Relaxed surfaces of BiYAl2O6 (R3)

Miller indices refer to the conventional cell with roughly a = 5.3 Å, c = 13.1 Å. A slab's termination, or an adsorbate's site, needn't be the most stable one. Unless it was free, the lattice is the bulk crystal's, which may come from another functional.

A (01-12) slab (6 Al, 3 Bi, 18 O and 3 Y atoms), relaxed in r2SCAN with the first 10 atoms held:
30
Lattice="5.2923 0 0 0 5.3114 0 0 0 24.8949" pbc="T T F"
O 4.913 2.957 11.399
O 2.243 4.932 11.4
Bi 5.138 0 11.53
Y 2.457 2.656 11.506
O 3.752 1.198 13.032
O 1.134 1.485 12.96
Al 2.337 0 13.301
Al 4.968 2.656 13.29
O 3.45 3.813 13.457
O 0.753 4.206 13.496
O 4.84 2.266 7.54
O 2.213 0.353 7.563
Bi 2.634 2.524 7.719
Y 5.257 0.121 7.911
O 1.207 3.806 9.197
O 3.861 4.189 9.152
Al 2.38 5.273 9.549
O 0.831 1.176 9.626
O 3.388 1.606 9.592
Al 5.031 2.709 9.559
O 2.324 0.223 15.123
O 4.995 2.321 15.108
Y 5.028 0.008 15.447
Bi 2.392 2.602 15.562
Al 2.347 0.015 16.948
Al 5.017 2.596 16.941
O 1.025 3.965 16.898
O 3.715 4.002 16.866
O 1 1.279 17.097
O 3.644 1.344 17.085

A (02-21) slab (20 Al, 10 Bi, 60 O and 10 Y atoms), relaxed in r2SCAN with the first 36 atoms held:
100
Lattice="5.3114 0 0 0 17.5238 0 0 0 26.6444" pbc="T T F"
O 1.105 1.521 11.325
O 3.761 10.283 11.325
Al 2.656 0.459 11.601
Al 0 9.221 11.601
O 1.458 8.011 11.888
O 4.114 16.773 11.888
O 5.01 3.579 12.179
Bi 2.656 3.838 12.201
O 2.355 12.341 12.179
Bi 0 12.6 12.201
O 4.154 7.92 12.401
O 1.499 16.682 12.401
Al 2.656 6.847 12.736
Al 0 15.609 12.736
O 1.171 5.614 12.943
O 3.827 14.376 12.943
O 3.035 1.166 13.322
Y 0 1.405 13.326
O 0.379 9.928 13.322
Y 2.656 10.167 13.326
O 3.761 5.499 13.59
O 1.105 14.261 13.59
Al 0 4.438 13.865
Al 2.656 13.199 13.865
O 1.458 3.228 14.152
O 4.114 11.99 14.152
O 2.355 7.557 14.443
O 5.01 16.319 14.443
Bi 0 7.817 14.466
Bi 2.656 16.579 14.466
O 4.154 3.137 14.665
O 1.499 11.899 14.665
Al 2.656 2.064 15
Al 0 10.826 15
O 1.171 0.831 15.207
O 3.827 9.593 15.207
O 3.141 0.259 7.705
O 0.406 9.009 7.652
O 5.027 12.831 7.812
Bi 2.892 13.085 7.782
O 1.18 15.268 8.33
Al 5.263 7.538 8.43
Al 2.589 16.307 8.404
O 3.82 6.555 8.548
Y 0.002 10.803 8.745
O 3.035 10.899 8.748
Y 2.66 2.035 8.786
O 0.462 1.917 8.874
O 3.744 14.971 8.866
O 1.282 6.567 9.115
Al 0.109 14.053 9.216
Al 2.709 5.388 9.423
O 3.837 3.924 9.451
O 1.674 12.96 9.608
Bi 2.618 8.578 9.815
Bi 0.002 17.518 9.868
O 4.894 8.353 10.028
O 2.272 17.022 10.03
O 1.308 4.222 10.136
Al 5.252 2.99 10.32
O 4.182 12.796 10.262
Al 2.709 11.621 10.494
O 3.81 1.61 10.667
O 1.153 10.44 10.674
Y 0.054 6.136 11.032
O 0.403 14.704 11.047
Y 2.673 14.837 11.03
O 3.09 5.937 11.124
Y 2.658 5.346 15.535
O 0.363 5.142 15.641
O 3.026 13.883 15.586
Y 0.017 14.212 15.564
O 3.764 0.799 15.881
O 1.107 9.478 15.912
Al 2.689 8.394 16.11
Al 5.297 17.195 16.274
O 4.158 7.178 16.356
O 2.24 2.941 16.59
O 4.905 11.642 16.595
O 1.377 15.931 16.56
Bi 2.637 11.799 16.727
Bi 0.013 2.835 16.853
O 1.666 6.986 16.998
O 3.957 16.042 17.095
Al 2.695 14.735 17.185
Al 0.067 5.996 17.347
O 1.212 13.552 17.493
O 0.472 0.75 17.71
O 3.667 5.063 17.747
Y 2.657 0.557 17.798
O 3.009 9.054 17.883
Y 5.301 9.326 17.889
O 3.732 13.45 18.076
Al 2.557 3.735 18.208
O 1.005 4.569 18.239
Al 5.23 12.521 18.17
Bi 2.922 7.046 18.831
O 5.053 7.221 18.782
O 3.156 2.292 18.926
O 0.32 11.086 19.026

A (11-20) slab (8 Al, 4 Bi, 24 O and 4 Y atoms), relaxed in r2SCAN with the first 16 atoms held:
40
Lattice="5.2923 0 0 -0.0382 7.4978 0 0 0 25.6354" pbc="T T F"
O 4.913 7.284 11.202
Al 5.006 1.678 11.503
Bi 2.511 3.666 11.503
Al 5.002 5.437 11.503
Y 2.457 7.391 11.503
O 4.909 3.536 11.883
O 3.418 5.632 12.609
O 1.172 1.348 12.674
O 3.79 1.42 12.961
O 0.823 5.594 13.002
O 2.286 3.535 13.858
Al 2.375 1.688 14.159
Y 5.123 3.642 14.159
Al 2.341 5.427 14.159
Bi 5.138 7.415 14.159
O 2.243 7.285 14.538
O 4.027 1.786 7.86
O 0.626 5.475 7.906
O 2.183 3.556 8.599
Y 5.099 3.57 8.703
Bi 4.888 7.394 8.795
Al 2.554 1.794 8.931
Al 2.12 5.388 8.945
O 2.548 7.258 9.007
O 0.863 1.765 9.852
O 3.836 5.061 9.934
O 3.496 1.812 10.455
O 1.254 5.364 10.512
O 0.784 1.888 15.161
O 3.872 5.192 15.16
O 3.478 1.787 15.818
O 1.168 5.135 15.774
Al 5.221 1.75 16.746
Al 4.791 5.421 16.692
O 5.125 7.292 16.658
Y 2.283 7.358 16.811
O 4.822 3.541 17.137
Bi 2.508 3.592 17.118
O 3.325 5.669 17.749
O 1.393 1.583 17.793

A (01-15) slab (20 Al, 10 Bi, 60 O and 10 Y atoms), relaxed in r2SCAN with the first 34 atoms held:
100
Lattice="9.1885 0 0 -3.0702 10.1694 0 0 0 26.5775" pbc="T T F"
Y 7.512 5.042 11.211
Y 5.977 10.127 11.211
Al 4.374 4.095 11.64
Al 2.839 9.179 11.64
O 6.111 3.396 11.963
O 4.575 8.481 11.963
O 1.942 0.901 12.161
O 0.406 5.985 12.161
O 6.311 0.751 12.285
O 4.776 5.835 12.285
Bi 1.402 3.197 12.376
Bi -0.133 8.282 12.376
Al 7.442 2.247 12.784
Al 5.907 7.332 12.784
O -0.757 3.796 13.144
O -2.292 8.881 13.144
O 3.641 3.477 13.28
O 2.106 8.562 13.28
O 8.775 1.084 13.399
O 7.24 6.169 13.399
Y 4.442 1.341 13.466
Y 2.906 6.426 13.466
Al 1.304 0.394 13.896
Al -0.231 5.478 13.896
O 1.505 4.78 14.218
O -0.03 9.864 14.218
O 6.525 2.284 14.417
O 4.99 7.369 14.417
O 1.706 2.134 14.541
O 0.17 7.219 14.541
Bi 5.986 4.581 14.631
Bi 4.451 9.666 14.631
Al 2.837 3.631 15.039
Al 1.302 8.715 15.039
O 3.059 9.23 7.494
O 4.637 3.984 7.57
Bi 1.426 0.874 7.85
O 0.933 3.069 7.766
Bi 0.041 5.539 7.846
Al 6.02 4.534 8.42
Al 4.461 9.617 8.391
O 7.016 6.015 8.497
O 8.506 0.935 8.56
O 3.482 0.874 8.708
O -0.174 7.54 8.701
O 5.689 8.388 8.68
O 7.302 3.393 8.828
Y 2.996 3.702 8.841
O 2.026 5.798 8.756
Y 1.502 9.035 8.882
Al -1.903 7.787 9.247
Al -0.267 2.687 9.273
O 1.391 1.937 9.837
O 0.105 4.67 9.895
O -1.446 9.517 9.895
O 5.178 4.706 10.015
O 3.613 9.712 9.993
Bi 6.004 1.841 10.186
Bi 4.456 6.884 10.153
Al 2.815 0.885 10.507
Al 1.439 5.893 10.538
O 3.836 2.478 10.827
O 2.187 7.551 10.788
O 6.721 7.16 10.916
O 8.192 2.134 10.967
O 2.723 4.822 11.113
O 1.15 9.958 11.064
O 5.367 0.118 15.307
O 3.811 5.167 15.335
O -0.858 4.939 15.534
O -2.485 9.874 15.45
O 2.65 7.571 15.582
Y -0.287 2.753 15.673
O 4.136 2.449 15.791
Y -1.84 7.688 15.79
Al 5.996 1.734 16.235
Al 4.299 6.886 16.202
O 7.69 0.995 16.366
O 1.783 3.73 16.54
O 5.959 6.058 16.469
O 6.49 3.482 16.728
O 0.531 8.704 16.698
Bi 1.194 5.861 16.816
O 4.778 8.657 16.839
Al 6.05 10.12 17.128
Bi 3.241 1.127 17.349
O 0.581 1.583 17.602
Al 7.441 4.981 17.734
O -0.907 6.649 17.652
O 5.315 0.97 17.795
O 3.368 6.359 17.754
Y 2.566 8.866 17.825
O -1.888 9.096 17.896
Y 4.582 4.44 18.007
O -0.091 4.234 18.142
Al 1.232 3.092 18.162
Al -0.411 8.246 18.249
O 2.899 2.877 18.722
O 6.253 4.901 18.996
O 1.008 8.451 19.188

A (11-23) slab (10 Al, 5 Bi, 30 O and 5 Y atoms), relaxed in r2SCAN with the first 19 atoms held:
50
Lattice="5.2923 0 0 -2.6271 8.805 0 0 0 26.6043" pbc="T T F"
Al 0.324 6.31 11.526
O 0.379 0.426 12.205
Y 2.835 0.744 12.173
O 1.843 5.334 12.17
O -0.753 4.994 12.372
Al 2.956 3.911 12.667
O 1.54 2.713 12.933
O 4.158 2.423 12.991
O 0.422 7.444 13.046
Bi 2.819 7.156 13.326
Al 0.324 1.504 13.788
O 1.843 0.528 14.431
Y 0.208 4.743 14.434
O 3.044 4.425 14.466
O 4.539 0.188 14.634
Al 0.329 7.91 14.928
O -1.087 6.712 15.195
O 0.422 2.638 15.308
O 1.531 6.422 15.252
O 3.33 1.108 7.703
Y 0.219 1.491 7.937
O 1.619 5.78 7.932
O -0.945 3.53 8.259
Al 0.528 4.491 8.403
O 1.591 3.117 8.527
Bi 0.716 7.782 8.535
O -2.415 8.194 8.568
Al 3.028 2.259 9.193
Y 3.002 5.548 9.87
O 4.524 1.363 10.011
O 0.127 5.255 9.961
O 1.888 0.99 10.093
Al -2.224 8.67 10.422
O 1.474 7.515 10.599
O 3.111 3.454 10.753
O -1.224 7.193 10.899
Bi 0.148 3.121 11.113
Bi 2.88 2.617 15.658
Al 2.961 5.558 16.174
Y -2.224 8.799 16.484
O -0.865 4.426 16.695
O 1.789 4.219 16.829
O 0.351 8.338 16.789
Al 0.331 3.098 17.072
O 1.554 1.706 17.545
O 4.378 1.756 17.617
O 3.172 6.847 17.597
Al 2.967 0.852 18.126
Bi -0.06 6.706 18.215
O 0.067 8.462 19.347

A (10-11) slab (12 Al, 6 Bi, 36 O and 6 Y atoms), relaxed in r2SCAN with the first 24 atoms held:
60
Lattice="5.3114 0 0 0 9.1555 0 0 0 28.4112" pbc="T T F"
Bi 0 3.171 11.984
Bi 2.656 7.749 11.984
O 2.957 3.408 12.093
O 0.301 7.986 12.093
O 4.206 1.041 12.369
O 1.55 5.619 12.369
Al 2.656 1.827 13.134
Al 0 6.405 13.134
O 1.198 2.737 13.981
O 3.853 7.314 13.981
Y 0 0.152 14.165
Y 2.656 4.73 14.165
O 2.276 0.362 14.28
O 4.932 4.939 14.28
O 3.813 2.562 14.473
O 1.157 7.14 14.473
Al 0 3.329 15.295
Al 2.656 7.906 15.295
O 1.485 4.298 16.084
O 4.141 8.876 16.084
Bi 2.656 1.631 16.318
Bi 0 6.208 16.318
O 0.301 1.867 16.427
O 2.957 6.445 16.427
Bi 5.31 0.144 7.399
O 3.282 0.462 7.911
O 0.743 2.207 7.852
O 4.361 7.253 8.042
Al 2.923 7.995 8.852
Al 0.02 3.254 9.038
O 1.184 8.833 9.263
O 4.138 4.443 9.495
Y 2.486 1.741 9.611
O 2.251 6.507 9.827
O 1.457 3.843 9.917
Y 5.295 6.492 9.863
O 4.726 1.902 10.052
O 3.895 8.566 10.237
Al 2.748 4.858 10.821
Al 5.238 0.332 11.024
O 1.485 1.223 11.599
O 4.12 5.864 11.695
O 4.241 4.133 16.761
O 1.562 8.703 16.763
Al 2.621 4.813 17.418
Al 0.015 0.258 17.646
O 1.239 5.765 18.127
O 2.172 3.297 18.287
O 3.746 1.026 18.395
Y 2.72 7.732 18.518
O 4.954 7.795 18.578
Y 5.198 3.221 18.745
O 1.024 1.119 19.04
O 3.816 5.515 19.121
Al 2.548 1.932 19.338
Al 0.274 6.288 19.513
O 1.713 7.024 20.339
O 0.646 4.617 20.388
O 3.444 2.885 20.485
Bi 2.662 4.954 20.952
